Relaxed surfaces of BaSTe3Ac5Sb2 (P4/mmm)

Miller indices refer to the conventional cell with roughly a = 4.7 Å, c = 20.0 Å. A slab's termination, or an adsorbate's site, needn't be the most stable one. Unless it was free, the lattice is the bulk crystal's, which may come from another functional.

A (001) slab with BaS beyond the crystal's formula (Ac5Ba2S2Sb2Te3), relaxed in r2SCAN+rVV10:
14
Lattice="4.7202 0 0 0 4.7202 0 0 0 35.6985" pbc="T T F"
Ba 0 0 7.871
S 2.36 2.36 8.02
Te 0 0 11.146
Ac 2.36 2.36 11.104
Ac 0 0 14.496
Sb 2.36 2.36 14.482
Te 0 0 17.849
Ac 2.36 2.36 17.849
Ac 0 0 21.202
Sb 2.36 2.36 21.216
Te 0 0 24.553
Ac 2.36 2.36 24.595
S 2.36 2.36 27.679
Ba 0 0 27.828

A (001) slab with Ac4S2Te4 beyond the crystal's formula (Ac14Ba2S4Sb4Te10), relaxed in r2SCAN+rVV10:
34
Lattice="4.7202 0 0 0 9.4403 0 0 0 42.3067" pbc="T T F"
Te 0 0 7.907
Te 0 4.72 8.147
Ac 2.36 2.415 8.628
Ac 2.36 7.025 8.628
Ba 0 0 11.357
S 2.36 2.08 11.389
S 2.36 7.361 11.389
Te 0 4.72 14.256
Ac 2.36 2.397 14.381
Ac 2.36 7.043 14.381
Te 0 0 14.624
Ac 0 4.72 17.704
Sb 2.36 2.364 17.771
Sb 2.36 7.077 17.771
Ac 0 0 17.902
Te 0 4.72 21.065
Te 0 0 21.241
Ac 2.36 2.36 21.153
Ac 2.36 7.08 21.153
Ac 0 4.72 24.405
Sb 2.36 2.357 24.536
Sb 2.36 7.084 24.536
Ac 0 0 24.603
Te 0 4.72 27.683
Ac 2.36 2.323 27.925
Ac 2.36 7.117 27.925
Te 0 0 28.051
S 2.36 2.64 30.918
Ba 0 4.72 30.949
S 2.36 6.8 30.918
Ac 2.36 2.305 33.679
Ac 2.36 7.135 33.679
Te 0 0 34.159
Te 0 4.72 34.399

A (001) slab with S2 beyond the crystal's formula (Ac10Ba2S4Sb4Te6), relaxed in r2SCAN+rVV10:
26
Lattice="4.7202 0 0 0 9.4403 0 0 0 35.6985" pbc="T T F"
Ba 0 0 7.596
S 2.36 1.928 8.154
S 2.36 7.513 8.154
Ac 2.36 2.369 10.796
Ac 2.36 7.071 10.796
Te 0 4.72 11.081
Te 0 0 11.174
Ac 0 4.72 14.434
Ac 0 0 14.484
Sb 2.36 2.359 14.461
Sb 2.36 7.081 14.461
Ac 2.36 2.36 17.849
Te 0 4.72 17.828
Ac 2.36 7.08 17.849
Te 0 0 17.871
Sb 2.36 2.361 21.238
Ac 0 4.72 21.215
Sb 2.36 7.079 21.238
Ac 0 0 21.264
Te 0 4.72 24.525
Te 0 0 24.617
Ac 2.36 2.351 24.903
Ac 2.36 7.089 24.903
S 2.36 2.793 27.544
S 2.36 6.648 27.544
Ba 0 4.72 28.102

A (001) slab with Ac4S2Te4 beyond the crystal's formula (Ac14Ba2S4Sb4Te10), relaxed in r2SCAN+rVV10:
34
Lattice="6.6753 0 0 0 6.6753 0 0 0 42.3067" pbc="T T F"
Te 0 0 7.905
Te 3.338 3.338 8.032
Ac 3.338 0 8.587
Ac 0 3.338 8.587
Ba 0 0 11.336
S 3.338 0 11.367
S 0 3.338 11.367
Ac 3.338 0 14.349
Ac 0 3.338 14.349
Te 3.338 3.338 14.322
Te 0 0 14.584
Ac 3.338 3.338 17.721
Sb 3.338 0 17.774
Sb 0 3.338 17.774
Ac 0 0 17.861
Te 3.338 3.338 21.088
Te 0 0 21.218
Ac 3.338 0 21.153
Ac 0 3.338 21.153
Ac 3.338 3.338 24.446
Sb 3.338 0 24.532
Sb 0 3.338 24.532
Ac 0 0 24.586
Te 3.338 3.338 27.723
Te 0 0 27.985
Ac 3.338 0 27.958
Ac 0 3.338 27.958
S 3.338 0 30.94
S 0 3.338 30.94
Ba 3.338 3.338 30.971
Ac 3.338 0 33.72
Ac 0 3.338 33.72
Te 0 0 34.275
Te 3.338 3.338 34.402

A (001) slab with Ac2BaSTe2 beyond the crystal's formula (Ac7Ba2S2Sb2Te5), relaxed in r2SCAN+rVV10:
18
Lattice="4.7202 0 0 0 4.7202 0 0 0 42.3067" pbc="T T F"
Te 0 0 7.723
Ac 2.36 2.36 8.326
Ba 0 0 11.168
S 2.36 2.36 11.247
Ac 2.36 2.36 14.363
Te 0 0 14.497
Ac 0 0 17.816
Sb 2.36 2.36 17.761
Te 0 0 21.153
Ac 2.36 2.36 21.153
Ac 0 0 24.49
Sb 2.36 2.36 24.545
Te 0 0 27.81
Ac 2.36 2.36 27.944
Ba 0 0 31.139
S 2.36 2.36 31.06
Ac 2.36 2.36 33.981
Te 0 0 34.584

A (001) slab with Ac4BaS beyond the crystal's formula (Ac9Ba2S2Sb2Te3), relaxed in r2SCAN+rVV10:
18
Lattice="4.7202 0 0 0 4.7202 0 0 0 48.9298" pbc="T T F"
Ac 0 0 9.575
Ac 2.36 2.36 11.663
Ba 0 0 14.389
S 2.36 2.36 14.675
Te 0 0 17.749
Ac 2.36 2.36 17.726
Ac 0 0 21.103
Sb 2.36 2.36 21.099
Te 0 0 24.465
Ac 2.36 2.36 24.465
Ac 0 0 27.827
Sb 2.36 2.36 27.83
Te 0 0 31.181
Ac 2.36 2.36 31.203
S 2.36 2.36 34.255
Ba 0 0 34.541
Ac 2.36 2.36 37.266
Ac 0 0 39.355
